Relaxed crystal structures

KY(SO4)2 (R-3), relaxed in HSE06:
{"group": "R-3", "cell": {"a": 5.142, "c": 24.482}, "sites": [["K", "3a", 0, 0, 0], ["Y", "3b", 0, 0, 0.5], ["S", "6c", 0, 0, 0.2431], ["O", "6c", 0, 0, 0.302], ["O", "18f", 0.0301, 0.2835, 0.2216]]}

NaYF4 (I41/amd), relaxed in HSE06:
{"group": "I4_1/amd", "origin": 2, "cell": {"a": 5.441, "c": 10.713}, "sites": [["Y", "4a", 0, 0.75, 0.125], ["Na", "4b", 0, 0.25, 0.375], ["F", "16f", 0.2297, 0, 0]]}

KYBe2F8 (I-4m2), relaxed in HSE06:
{"group": "I-4m2", "cell": {"a": 7.139, "c": 6.064}, "sites": [["Y", "2a", 0, 0, 0], ["K", "2c", 0, 0.5, 0.25], ["Be", "2b", 0, 0, 0.5], ["Be", "2d", 0, 0.5, 0.75], ["F", "8i", 0, 0.1615, 0.3293], ["F", "8i", 0, 0.3129, 0.8907]]}
